Relaxed structures from a DFT study of an O vacancy near the interface of HfO2/SiO2 on Si(110)

They can include metastable forms and reference structures, such as a clean host or a free molecule. Learned potentials proposed many of the starting structures, and made any amorphous part.

A periodic cell (H8Hf68O259Si244), relaxed in HSE06:
579
Lattice="10.8885 11.549 0 -10.8885 11.549 0 -0.6497 0.8591 35.8661" pbc="T T T"
Si 2.401 5.855 0.195
Si -8.34 9.855 0.248
Si 2.398 17.401 0.183
Si -2.866 6 0.287
Si 1.181 7.91 0.342
Si -4.178 7.973 0.273
Si 6.709 7.971 0.273
Si 2.549 9.862 0.261
Si -2.988 10.036 0.347
Si 7.901 10.034 0.342
Si -2.87 17.546 0.291
Si 1.175 19.454 0.327
Si -4.125 15.509 0.364
Si 6.768 15.509 0.358
Si -4.39 11.928 0.532
Si 6.501 11.926 0.532
Si -2.782 13.595 0.53
Si 8.11 13.593 0.52
Si -8.3 13.683 0.473
Si 2.59 13.683 0.473
Si 1.111 15.487 0.549
Si 1.112 3.94 0.553
Si -9.652 11.769 0.561
Si 1.235 11.772 0.571
Si 3.925 5.961 2.097
Si 3.926 17.509 2.087
Si -5.586 7.905 2.192
Si 5.303 7.905 2.193
Si -7.003 9.795 2.225
Si 3.888 9.797 2.234
Si -1.551 5.978 2.28
Si -0.169 7.916 2.297
Si -1.562 9.852 2.277
Si -5.54 15.614 2.282
Si 5.352 15.615 2.276
Si -1.554 17.526 2.281
Si -0.17 19.464 2.287
Si -1.561 21.4 2.27
Si -1.449 2.094 2.422
Si -5.713 11.752 2.406
Si 5.179 11.753 2.406
Si -1.452 13.645 2.43
Si -6.961 13.724 2.384
Si 3.931 13.725 2.381
Si -0.121 0.167 2.451
Si -0.195 4.054 2.455
Si -0.124 11.718 2.459
Si -0.197 15.603 2.452
Si 2.585 5.986 4.122
Si 2.586 17.535 4.113
Si -2.885 5.995 4.21
Si -4.275 7.891 4.168
Si 1.184 7.89 4.219
Si 6.613 7.892 4.168
Si -8.326 9.792 4.195
Si -2.9 9.807 4.215
Si 2.563 9.793 4.203
Si 7.989 9.807 4.208
Si -4.254 11.733 4.245
Si 6.637 11.733 4.244
Si -4.234 15.619 4.231
Si 6.657 15.619 4.225
Si -2.887 17.543 4.211
Si 1.184 19.438 4.209
Si 1.202 4.088 4.314
Si -9.645 11.731 4.306
Si 1.243 11.732 4.311
Si -8.353 13.705 4.271
Si -2.911 13.667 4.262
Si 2.536 13.706 4.266
Si 7.98 13.667 4.256
Si 1.203 15.637 4.309
Si -1.536 5.986 6.138
Si 3.907 5.977 6.099
Si -5.615 7.889 6.1
Si 5.272 7.889 6.1
Si -6.959 9.811 6.12
Si -1.538 9.809 6.148
Si 3.929 9.812 6.129
Si -5.617 11.747 6.147
Si 5.272 11.747 6.144
Si -5.612 15.61 6.135
Si 5.277 15.61 6.127
Si -1.537 17.535 6.138
Si 3.908 17.527 6.089
Si -0.158 19.441 6.146
Si -1.537 21.358 6.139
Si -1.529 2.129 6.175
Si -0.174 4.066 6.224
Si -0.158 7.892 6.154
Si -0.177 11.74 6.162
Si 10.712 11.741 6.156
Si -6.962 13.684 6.157
Si -1.53 13.677 6.179
Si 3.927 13.684 6.151
Si -0.175 15.616 6.216
Si -2.91 5.982 8.038
Si -4.288 7.888 8.034
Si 6.598 7.888 8.031
Si -8.315 9.823 8.049
Si -9.671 11.745 8.021
Si 1.216 11.742 8.028
Si -2.913 17.531 8.038
Si 1.199 4.051 8.145
Si 2.568 5.964 8.068
Si 1.22 7.903 8.062
Si -2.925 9.808 8.066
Si 2.573 9.822 8.062
Si 7.963 9.808 8.054
Si -4.266 11.753 8.064
Si 6.622 11.752 8.06
Si -8.324 13.682 8.073
Si -2.899 13.68 8.104
Si 2.56 13.68 8.063
Si 7.989 13.68 8.098
Si -4.263 15.6 8.061
Si 1.2 15.6 8.133
Si 6.626 15.6 8.052
Si 2.568 17.515 8.055
Si 1.219 19.453 8.053
Si -1.482 5.999 9.896
Si -0.205 11.726 9.865
Si -1.487 17.546 9.896
Si -0.204 23.28 9.854
Si -1.496 2.125 10.004
Si 3.898 5.932 10.035
Si -5.653 7.888 9.955
Si -0.148 7.919 9.966
Si 5.231 7.885 9.953
Si -6.99 9.828 10.008
Si -1.549 9.815 9.978
Si 3.894 9.824 10.027
Si -5.633 11.755 9.973
Si 5.248 11.752 9.966
Si -7.009 13.688 10.023
Si -1.495 13.671 10.01
Si 3.875 13.684 10.009
Si -5.596 15.579 10.003
Si 5.288 15.577 9.986
Si 3.902 17.484 10.019
Si -0.153 19.466 9.955
Si -1.548 21.367 9.96
Si -0.172 4.073 10.076
Si -0.174 15.621 10.06
Si -9.78 11.736 11.736
Si -2.82 6.005 11.775
Si -4.201 7.885 11.788
Si 6.686 7.879 11.778
Si 1.098 11.721 11.754
Si -4.232 11.768 11.847
Si 6.648 11.769 11.836
Si 2.346 13.708 11.832
Si -4.046 15.574 11.797
Si 6.843 15.576 11.771
Si -2.815 17.551 11.784
Si 1.222 7.866 11.88
Si -8.391 9.842 11.927
Si -2.867 9.825 11.943
Si 8.01 9.828 11.912
Si -8.535 13.722 11.852
Si 1.224 19.416 11.862
Si 2.527 5.94 11.992
Si 2.503 9.839 11.963
Si -2.797 13.607 11.97
Si 8.084 13.607 11.958
Si 2.527 17.491 11.967
Si 1.01 4.071 12.14
Si 1.019 15.617 12.11
Si -5.526 15.652 13.523
Si 5.356 15.655 13.484
Si -5.755 11.977 13.591
Si 5.14 11.977 13.594
Si -7.061 13.894 13.595
Si 3.828 13.887 13.561
Si -5.522 8.016 13.688
Si 5.371 8.007 13.682
Si -6.825 9.922 13.692
Si 4.079 9.917 13.736
Si -0.161 11.697 13.703
Si -0.161 23.264 13.672
Si -1.644 5.995 13.782
Si 4.06 6.005 13.799
Si -0.107 7.776 13.784
Si -1.62 17.545 13.783
Si 4.058 17.562 13.769
Si -0.104 19.345 13.764
Si -1.43 21.244 13.807
Si -1.439 9.673 13.868
Si -1.693 1.897 14.082
Si -1.682 13.446 14.098
Si -0.463 15.538 14.118
Si -0.499 3.993 14.151
O 1.209 11.845 14.665
O -9.703 11.875 14.656
H 5.86 12.226 14.844
H -2.638 6.209 14.871
H -5.045 12.184 14.853
H -2.608 17.747 14.88
O 6.329 8.341 14.974
O -4.606 8.357 15.01
O -7.602 14.334 15.122
O 3.279 14.332 15.084
O 0.805 7.773 15.185
O -5.262 15.507 15.189
O 5.621 15.509 15.15
O 0.781 19.398 15.179
O -2.16 20.886 15.248
O 3.503 5.474 15.289
O -2.19 9.294 15.299
O -7.147 9.707 15.3
O 3.492 17.024 15.254
O 3.824 9.698 15.36
O -2.651 13.036 15.394
O 8.244 13.014 15.381
O 0.224 15.778 15.627
O 0.106 4.239 15.69
Si -6.783 15.581 15.842
Si 4.098 15.582 15.79
Si 7.264 9.235 15.933
Si -3.664 9.237 15.978
O -4.038 10.812 16.13
O 6.847 10.797 16.121
Si 1.235 11.508 16.231
Si -9.678 11.576 16.23
O 0.411 10.125 16.364
O 0.376 21.748 16.4
Si 0.9 8.596 16.561
Si 7.637 12.133 16.623
Si -3.259 12.152 16.635
Si 0.862 20.213 16.56
Si -7.505 9.929 16.833
Si 3.421 9.883 16.891
O 2.672 11.323 16.929
O -8.225 11.378 16.89
O 0.488 12.664 17.011
O -10.378 12.767 17.001
Si -0.281 4.505 17.227
O 2.394 8.653 17.179
Si -0.148 16.043 17.163
O 2.357 20.263 17.177
O -1.646 5.378 17.4
O -3.79 8.538 17.42
O 7.205 8.502 17.355
O -6.837 15.468 17.43
O 4.044 15.455 17.376
O -1.495 16.93 17.351
O -4.335 12.99 17.532
O 6.578 12.99 17.52
O 8.812 11.648 17.628
O -2.078 11.678 17.638
O -0.079 8.02 17.68
O -0.089 19.594 17.68
O 0.906 5.27 18.01
O -6.405 9.934 18.012
O -0.463 14.706 18.005
O 1.051 16.79 17.956
O -0.564 3.159 18.069
O 4.508 9.895 18.087
Si 0.457 1.969 18.407
Si 0.487 13.474 18.378
Si -2.24 17.306 18.713
O -3.827 17.449 18.658
Si -2.34 5.843 18.762
O -3.93 6.009 18.795
O 1.955 13.836 18.959
O -8.988 13.939 19.018
Si -4.351 13.371 19.114
Si 6.546 13.368 19.102
O -1.947 7.404 19.179
Si -0.419 8.018 19.235
O -1.896 18.876 19.18
Hf -4.007 19.51 19.191
Si -0.403 19.559 19.243
Hf -4.118 8.085 19.276
O -3.573 14.743 19.344
Hf 3.661 15.137 19.266
O 7.276 14.76 19.36
Hf -7.235 15.295 19.35
O -6.284 7.811 19.466
Si -6.673 9.419 19.54
Hf 9.156 11.141 19.486
Hf -1.704 11.168 19.491
O -0.077 1.006 19.631
Si 1.166 5.521 19.609
O -0.079 12.594 19.648
Si 1.225 17.062 19.557
O 4.806 7.925 19.697
Si 4.255 9.5 19.662
O 5.011 13.553 19.702
O 2.756 5.522 19.782
O -3.015 9.671 19.849
O -5.855 13.611 19.762
O 2.819 17.082 19.786
O 7.761 9.64 19.89
O 0.547 6.987 20.002
O -0.444 9.447 19.991
O -3.588 12.185 19.963
O 7.313 12.194 19.962
O 0.601 18.514 19.955
O -0.473 20.998 19.97
O -1.979 5.081 20.14
O -1.873 16.528 20.084
O 2.772 9.817 20.158
O -8.058 9.884 20.155
O 0.586 15.882 20.439
O 4.976 16.227 20.408
O 0.465 4.414 20.538
O -5.394 9.832 20.462
O -5.867 16.392 20.506
Hf -3.95 4.592 20.748
O 5.294 10.166 20.697
Hf -3.889 16.123 20.727
O -4.136 18.3 21.027
Hf -9.262 13.007 21.073
Hf 1.615 13.009 21.08
O -7.863 14.488 21.127
O 3.004 14.479 21.098
Hf 4.23 18.054 21.13
O -4.498 6.779 21.2
Hf 4.564 6.695 21.478
Hf -3.917 10.743 21.547
O -1.837 11.28 21.54
O 9.077 11.331 21.525
Hf 6.955 10.807 21.605
O -7.691 12.031 21.818
O 3.179 12.036 21.814
Hf -0.776 16.137 21.907
Hf -0.848 4.912 21.992
O -10.134 11.186 21.976
O 0.739 11.216 22
Hf -6.277 13.642 21.973
Hf 4.589 13.657 21.987
O 3.063 19.489 21.952
O 3.152 8.004 22.064
O -4.484 14.622 22.059
O 6.369 14.624 22.057
O -1.294 19.093 22.108
O -1.381 7.325 22.195
Hf -0.911 9.346 22.221
Hf -8.375 9.992 22.162
Hf 2.5 10.015 22.161
Hf -0.844 21.065 22.268
O -3.078 9.165 22.498
O -5.216 11.944 22.548
O -2.759 16.591 22.5
O -2.941 5.069 22.555
O 5.663 12.012 22.629
O -3.065 20.816 22.626
O -1.444 14.373 22.675
O 3.354 17.09 22.716
O 1.036 2.142 22.817
O -1.397 3.081 22.799
O 3.462 5.611 22.813
O 1.015 13.73 22.818
Hf -3.08 18.707 22.805
Hf -3.316 7.127 22.904
O 0.956 8.771 22.923
O 0.625 5.584 23.014
O 0.494 17.111 22.951
O 0.988 20.356 23
O 5.674 7.43 23.123
Hf -0.772 0.979 23.248
Hf -0.728 12.385 23.241
Hf 1.788 18.518 23.43
Hf 1.841 7.01 23.487
O -7.008 9.964 23.703
O -7.118 14.448 23.712
Hf -3.293 14.417 23.744
O 3.768 14.455 23.7
O 3.805 10.035 23.781
O 8.216 12.646 23.787
Hf 7.58 14.569 23.75
O -1.101 10.433 23.863
O -2.627 12.495 23.915
O -1.079 22.137 23.92
O -4.888 16.223 24.447
Hf -5.895 11.646 24.549
O 5.998 16.247 24.48
Hf -6.85 16.374 24.536
Hf 4.038 16.453 24.496
Hf -5.89 8.462 24.63
Hf 4.91 8.514 24.637
O -4.548 10.145 24.637
Hf 4.995 11.706 24.588
O 6.305 10.145 24.661
Hf -8.955 13.849 24.729
Hf 1.937 13.86 24.732
O -2.513 18.224 24.736
O 3.454 18.633 24.711
O -2.516 6.683 24.793
O -4.838 13.397 24.754
O 6.062 13.443 24.822
O 3.386 7.129 24.871
O 0.243 12.663 24.999
O -10.698 12.769 25.015
O -7.741 12.302 25.232
O 2.117 4.274 25.28
O 3.158 12.351 25.261
O 2.129 15.846 25.256
O 0.759 18.343 25.346
O 0.732 6.818 25.389
Hf -2.573 10.526 25.425
Hf 8.286 10.487 25.437
O -2.929 15.031 25.633
O -2.933 3.535 25.687
O -1.21 20.678 25.947
O -1.144 9.2 26.012
Hf -3.724 16.976 26.002
O -4.976 18.631 26.008
Hf -3.712 5.461 26.069
O -4.998 7.074 26.08
Hf -1.058 7.324 26.134
Hf -1.047 18.813 26.095
O 8.921 12.004 26.433
O -1.952 12.013 26.484
O -6.311 9.23 26.611
O 4.538 9.225 26.604
O -5.609 11.803 26.618
O 3.928 5.403 26.658
O 5.255 11.801 26.651
Hf -4.445 13.864 26.72
O 3.907 16.987 26.66
Hf 1.786 5.674 26.816
Hf 6.461 13.908 26.755
Hf 1.789 17.218 26.821
O -9.255 13.592 26.882
O 1.621 13.611 26.881
Hf -10.965 12.088 27.034
O -3.486 9.843 27.088
O 7.392 9.858 27.128
Hf -0.06 12.062 27.053
O -6.47 14.104 27.189
O 4.429 14.117 27.236
O -2.272 17.651 27.311
O -2.274 6.149 27.368
O -9.145 10.832 27.359
O 1.767 10.836 27.38
Hf -7.617 12.336 27.394
Hf 3.274 12.359 27.419
O -4.631 15.794 27.395
Hf 4.49 7.329 27.456
Hf -6.404 7.362 27.505
O 6.25 15.827 27.454
O 0.176 4.681 27.585
O 2.479 7.535 27.624
O 0.166 16.217 27.567
O 2.465 19.114 27.575
Hf -5.127 10.216 27.931
Hf 5.725 10.213 27.935
O -0.091 7.416 28.004
O -0.097 18.95 27.965
Hf 1.152 9.036 28.279
Hf 1.129 20.588 28.263
Hf -6.454 15.727 28.421
Hf 4.418 15.749 28.439
O -0.408 1.773 28.463
O 2.494 4.545 28.479
O -0.46 10.452 28.496
O 6.866 13.138 28.502
O -4.048 13.165 28.495
O -0.392 13.297 28.488
O 2.474 16.114 28.49
O -0.484 22.011 28.47
Hf 1.064 3.048 28.7
Hf 1.056 14.594 28.7
O 5.344 8.504 28.945
Hf -1.082 5.684 29.005
O -5.51 8.524 28.976
O -6.587 11.433 29
O 4.3 11.439 29.028
Hf -1.103 17.212 28.979
O -5.942 17.603 29.024
O 4.904 17.628 29.068
O -8.242 13.368 29.261
O 2.647 13.384 29.273
O -2.604 4.635 29.746
O -2.82 11.294 29.657
O 8.076 11.285 29.714
O -2.623 16.173 29.733
Si -1.355 10.642 29.842
Si -1.337 22.2 29.847
Si -3.561 12.702 29.952
Si 7.336 12.701 29.971
O 0.223 4.334 30.147
O 1.769 8.959 30.087
O 0.201 15.879 30.136
O 1.766 20.496 30.064
O -1.664 9.178 30.348
O -6.194 14.832 30.322
O 4.695 14.853 30.331
O -1.59 20.73 30.366
Hf 5.381 7.222 30.633
Hf -6.775 12.677 30.581
Hf 4.117 12.696 30.599
O -2.544 13.742 30.622
O 8.351 13.75 30.63
O -1.144 18.291 30.636
O -1.129 6.753 30.669
Hf -5.511 7.231 30.67
O -0.461 11.482 30.885
O -4.847 12.446 30.886
O 6.044 12.466 30.902
O -0.421 23.053 30.863
O -3.644 19.136 31.009
Si -2.698 3.747 31.08
O -3.646 7.553 31.071
Si -2.708 15.288 31.072
Si -2.086 7.911 31.226
Si -2.081 19.46 31.204
O -6.893 8.393 31.405
O 4.011 8.382 31.394
Si 2.42 8.485 31.506
Si 2.402 20.032 31.496
O 0.447 2.319 31.668
Si 0.071 3.899 31.719
O 0.433 13.86 31.656
Si 0.059 15.441 31.707
Si -5.684 15.589 31.718
Si 5.21 15.599 31.73
O -6.031 17.138 31.7
O 4.857 17.146 31.734
O 1.807 7.047 31.928
O -4.089 15.439 31.883
O 6.806 15.45 31.887
O 1.794 18.592 31.915
O -1.48 4.081 32.12
O -7.584 11.77 32.123
O 3.306 11.789 32.139
Si -11.09 12.448 32.138
Si -0.214 12.442 32.141
O -1.491 15.628 32.11
O 1.113 4.668 32.68
O 2.023 9.517 32.67
O 1.108 16.209 32.662
O 1.988 21.065 32.651
O -1.87 8.348 32.769
O -6.453 14.662 32.828
O 4.442 14.656 32.828
O -1.895 19.862 32.759
O 9.295 12.644 32.933
O -1.598 12.657 32.943
Si -8.597 11.023 33.137
Si 2.295 11.031 33.147
O -10.012 11.789 33.124
O 0.871 11.781 33.118
Si 1.298 6.204 33.195
Si 1.29 17.744 33.182
O -0.168 6.629 33.692
O -0.177 18.162 33.679
Si -1.298 7.686 34.101
Si -1.307 19.218 34.092
O 2.28 6.417 34.489
Si -1.923 12.697 34.516
Si 8.965 12.691 34.506
Si -6.526 14.615 34.455
Si 4.362 14.611 34.456
O 2.273 17.96 34.475
O -8.132 10.92 34.699
O 2.752 10.94 34.712
O -2.467 6.898 34.889
H -5.728 8.801 34.948
H 5.157 8.799 34.948
O -2.713 11.333 34.91
O 8.174 11.327 34.902
O -2.736 14.038 34.939
O 8.149 14.032 34.926
O -8.067 14.623 34.939
O 2.82 14.62 34.937
O -2.468 18.434 34.895
O -0.626 8.834 35.022
O -5.847 13.247 35.011
O 5.04 13.244 35.013
O -5.766 15.961 34.963
O 5.122 15.959 34.961
O -0.63 20.371 35.004
O -0.511 1.244 35.241
O -0.507 12.792 35.245
H -0.486 4.629 35.284
H -0.485 16.17 35.279
